Relaxed surfaces of PtO2 (P42/mnm)

Miller indices refer to the conventional cell with roughly a = 4.5 Å, c = 3.2 Å. A slab's termination, or an adsorbate's site, needn't be the most stable one. Unless it was free, the lattice is the bulk crystal's, which may come from another functional.

A (110) slab (20 O and 10 Pt atoms), relaxed in r2SCAN with the first 16 atoms held:
30
Lattice="3.1746 0 0 0 6.4163 0 0 0 29.5023" pbc="T T F"
Pt 0 0 11.543
O 1.587 1.225 11.543
Pt 1.587 3.208 11.543
O 1.587 5.191 11.543
O 0 3.208 12.768
O 0 0 13.526
Pt 1.587 0 14.751
O 1.587 1.983 14.751
Pt 0 3.208 14.751
O 1.587 4.433 14.751
O 0 0 15.976
O 0 3.208 16.734
Pt 0 0 17.959
O 1.587 1.225 17.959
Pt 1.587 3.208 17.959
O 1.587 5.191 17.959
O 0 0 7.1
O 1.587 1.99 8.1
O 1.587 4.426 8.1
Pt 1.587 0 8.303
Pt 0 3.208 8.307
O 0 0 9.554
O 0 3.208 10.312
O 0 3.208 19.19
O 0 0 19.948
Pt 1.587 0 21.199
Pt 0 3.208 21.195
O 1.587 1.99 21.403
O 1.587 4.426 21.403
O 0 0 22.402

A (210) slab (48 O and 24 Pt atoms), relaxed in r2SCAN with the first 26 atoms held:
72
Lattice="6.3493 0 0 0 10.1451 0 0 0 26.3941" pbc="T T F"
Pt 1.587 1.015 11.168
Pt 4.762 1.015 11.168
O 1.587 2.896 11.795
O 4.762 2.896 11.795
O 0 7.489 12.035
O 3.175 7.489 12.035
Pt 0 4.058 12.183
Pt 3.175 4.058 12.183
O 0 0.627 12.33
O 3.175 0.627 12.33
O 1.587 5.22 12.57
O 4.762 5.22 12.57
Pt 1.587 7.102 13.197
Pt 4.762 7.102 13.197
O 1.587 8.983 13.824
O 4.762 8.983 13.824
O 0 3.431 14.064
O 3.175 3.431 14.064
Pt 0 0 14.212
Pt 3.175 0 14.212
O 0 6.714 14.359
O 3.175 6.714 14.359
O 1.587 1.162 14.599
O 4.762 1.162 14.599
Pt 1.587 3.044 15.226
Pt 4.762 3.044 15.226
O 1.587 1.267 6.983
O 4.762 1.438 7.013
Pt 3.208 2.311 7.741
Pt 6.315 2.311 7.741
Pt 1.587 9.62 7.713
O 0.003 5.485 8.008
O 3.172 5.485 8.008
O 0.168 8.578 8.214
O 3.007 8.578 8.214
O 1.587 3.254 8.388
O 4.762 3.246 8.54
Pt 1.587 5.077 9.143
Pt 4.762 5.109 9.145
O 4.762 6.977 9.782
O 0.008 1.341 10
O 3.167 1.341 10
O 1.587 6.895 9.969
Pt 0.011 8.135 10.127
Pt 3.163 8.135 10.127
O 3.177 4.675 10.306
O 6.347 4.675 10.306
O 4.762 9.356 10.32
O 1.587 9.238 10.679
O 4.762 4.965 15.716
O 1.587 4.847 16.074
O 0.003 9.529 16.088
O 3.172 9.529 16.088
Pt 3.186 6.068 16.267
Pt 6.338 6.068 16.267
O 3.183 2.718 16.394
O 6.341 2.718 16.394
O 4.762 7.308 16.425
O 1.587 7.227 16.612
Pt 1.587 9.095 17.249
Pt 4.762 9.126 17.251
O 1.587 0.812 17.854
O 4.762 0.804 18.006
O 3.343 5.625 18.18
O 6.181 5.625 18.18
O 3.177 8.718 18.386
O 6.346 8.718 18.386
Pt 0.034 1.747 18.653
Pt 3.141 1.747 18.653
Pt 4.762 4.584 18.681
O 1.587 2.62 19.381
O 4.762 2.791 19.411

A (310) slab (64 O and 32 Pt atoms), relaxed in r2SCAN with the first 36 atoms held:
96
Lattice="6.3493 0 0 0 14.3474 0 0 0 25.6979" pbc="T T F"
O 1.587 0.339 10.866
O 4.762 0.339 10.866
O 0 12.365 11.075
O 3.175 12.365 11.075
Pt 0 1.435 11.414
Pt 3.175 1.435 11.414
Pt 1.587 8.608 11.414
Pt 4.762 8.608 11.414
O 0 4.852 11.753
O 3.175 4.852 11.753
O 1.587 2.53 11.962
O 4.762 2.53 11.962
O 1.587 10.382 12.301
O 4.762 10.382 12.301
O 0 8.061 12.51
O 3.175 8.061 12.51
Pt 1.587 4.304 12.849
Pt 4.762 4.304 12.849
Pt 0 11.478 12.849
Pt 3.175 11.478 12.849
O 0 0.548 13.188
O 3.175 0.548 13.188
O 1.587 12.573 13.397
O 4.762 12.573 13.397
O 1.587 6.078 13.736
O 4.762 6.078 13.736
O 0 3.756 13.944
O 3.175 3.756 13.944
Pt 1.587 0 14.284
Pt 4.762 0 14.284
Pt 0 7.174 14.284
Pt 3.175 7.174 14.284
O 0 10.591 14.623
O 3.175 10.591 14.623
O 1.587 8.269 14.831
O 4.762 8.269 14.831
O 1.503 1.377 7.337
O 4.853 1.366 7.348
O 1.5 9.389 7.358
O 4.746 9.58 7.379
O 3.175 3.565 7.515
Pt 0.008 0.405 7.642
O 0.007 3.632 7.561
Pt 1.624 7.508 7.768
O 0.179 6.437 8.114
O 3.044 6.424 8.134
Pt 3.173 10.269 8.264
Pt 6.267 10.223 8.37
Pt 1.595 2.934 8.542
Pt 4.763 2.938 8.533
O 6.34 13.165 8.734
O 3.169 13.363 8.853
O 1.59 11.056 9.168
O 4.699 11.037 9.281
O 3.181 2.229 9.58
O 4.758 4.608 9.598
O 0 2.361 9.657
O 1.608 4.558 9.689
Pt 0.018 5.762 9.966
Pt 3.178 5.765 9.977
Pt 1.614 12.855 9.976
Pt 4.725 12.875 9.982
O 4.771 6.957 10.297
O 0.013 9.063 10.256
O 3.166 9.09 10.308
O 1.592 6.798 10.633
O 4.767 1.81 15.065
O 1.597 1.651 15.401
O 3.188 13.893 15.442
O 6.341 13.866 15.39
Pt 0.003 2.844 15.72
Pt 3.193 2.846 15.732
Pt 1.551 10.081 15.716
Pt 4.788 10.101 15.721
O 4.783 4.05 16.009
O 3.175 6.247 16.041
O 1.583 4.001 16.1
O 0.006 6.38 16.118
O 1.524 11.918 16.417
O 4.765 11.9 16.53
O 6.344 9.593 16.845
O 3.165 9.79 16.964
Pt 1.588 5.671 17.165
Pt 4.769 5.674 17.156
Pt 3.092 12.733 17.328
Pt 6.347 12.686 17.434
O 3.354 2.171 17.584
O 6.219 2.184 17.563
Pt 4.798 1.101 17.93
O 3.182 4.977 18.137
Pt 3.182 8.204 18.056
O 0 5.043 18.183
O 1.678 7.242 18.35
O 1.572 13.376 18.319
O 4.675 13.567 18.34
O 4.678 7.232 18.361

A (221) slab (64 O and 32 Pt atoms), relaxed in r2SCAN with the first 30 atoms held:
96
Lattice="7.8037 0 0 2.5281 11.6981 0 0 0 25.6736" pbc="T T F"
O 3.343 5.027 11.067
O 8.509 10.876 11.067
Pt 7.749 3.495 11.405
Pt 5.111 9.344 11.405
O 4.351 1.962 11.744
O 1.713 7.811 11.744
Pt 2.556 1.152 12.121
O 1.74 2.96 12.121
O 8.537 5.194 12.121
Pt 7.721 7.002 12.121
O 6.906 8.81 12.121
O 5.899 11.043 12.121
O 0.761 0.343 12.498
O 5.926 6.192 12.498
Pt 2.528 4.659 12.837
Pt 7.694 10.508 12.837
O 6.933 3.127 13.175
O 4.296 8.976 13.175
O 5.954 0.509 13.553
Pt 5.138 2.317 13.553
O 4.323 4.125 13.553
O 3.316 6.358 13.553
Pt 2.501 8.166 13.553
O 9.489 9.974 13.553
O 3.343 1.508 13.93
O 8.509 7.357 13.93
Pt 5.111 5.824 14.268
Pt 10.277 11.673 14.268
O 1.713 4.292 14.607
O 6.879 10.141 14.607
O 1.215 2.201 7.341
O 1.796 4.767 7.448
O 6.783 10.381 7.513
O 6.006 7.814 7.639
O 4.213 11.424 7.711
O 6.877 5.387 7.81
Pt 7.75 0.823 7.865
Pt 7.947 3.844 7.851
Pt 5.081 9.479 7.944
O 6.428 2.389 8.168
O 3.346 8.679 8.21
Pt 2.67 1.365 8.433
Pt 7.564 7.069 8.525
O 3.628 3.04 8.906
O 4.295 5.713 8.877
O 9.517 11.106 8.896
O 8.509 8.755 9.079
Pt 2.605 4.779 9.23
Pt 7.658 10.553 9.263
O 4.357 0.672 9.351
O 1.581 6.475 9.434
O 0.954 3.596 9.65
O 5.802 9.984 9.694
Pt 5.272 2.354 9.885
Pt 2.5 8.208 9.908
O 1.813 0.706 10.315
O 6.811 6.849 10.329
O 6.083 4.114 10.448
Pt 5.092 5.861 10.668
O 3.311 9.867 10.697
Pt 10.295 11.66 10.713
O 4.217 7.637 10.812
O 6.887 1.751 10.884
O 0.807 1.719 14.79
O 6.005 7.531 14.861
Pt 7.731 3.508 14.961
O 6.911 5.301 14.976
Pt 5.131 9.307 15.006
O 4.139 11.054 15.226
O 3.411 8.319 15.345
O 5.881 2.764 15.359
Pt 2.422 1.115 15.789
Pt 7.722 6.96 15.765
O 4.42 5.184 15.979
O 9.268 11.572 16.024
O 8.641 8.692 16.24
O 3.337 2.798 16.322
Pt 2.564 4.615 16.41
Pt 7.617 10.389 16.443
O 1.713 6.413 16.594
O 4.066 0.429 16.768
O 8.508 4.061 16.778
O 5.927 9.455 16.797
Pt 2.658 8.099 17.148
Pt 5.024 2.104 17.241
O 1.266 1.081 17.505
O 6.876 6.489 17.463
Pt 5.141 5.689 17.73
Pt 7.747 2.647 17.808
Pt 10.079 11.324 17.822
O 3.345 9.781 17.864
O 6.009 3.743 17.963
O 4.216 7.354 18.035
O 3.439 4.787 18.16
O 8.426 10.401 18.226
O 6.478 1.269 18.332
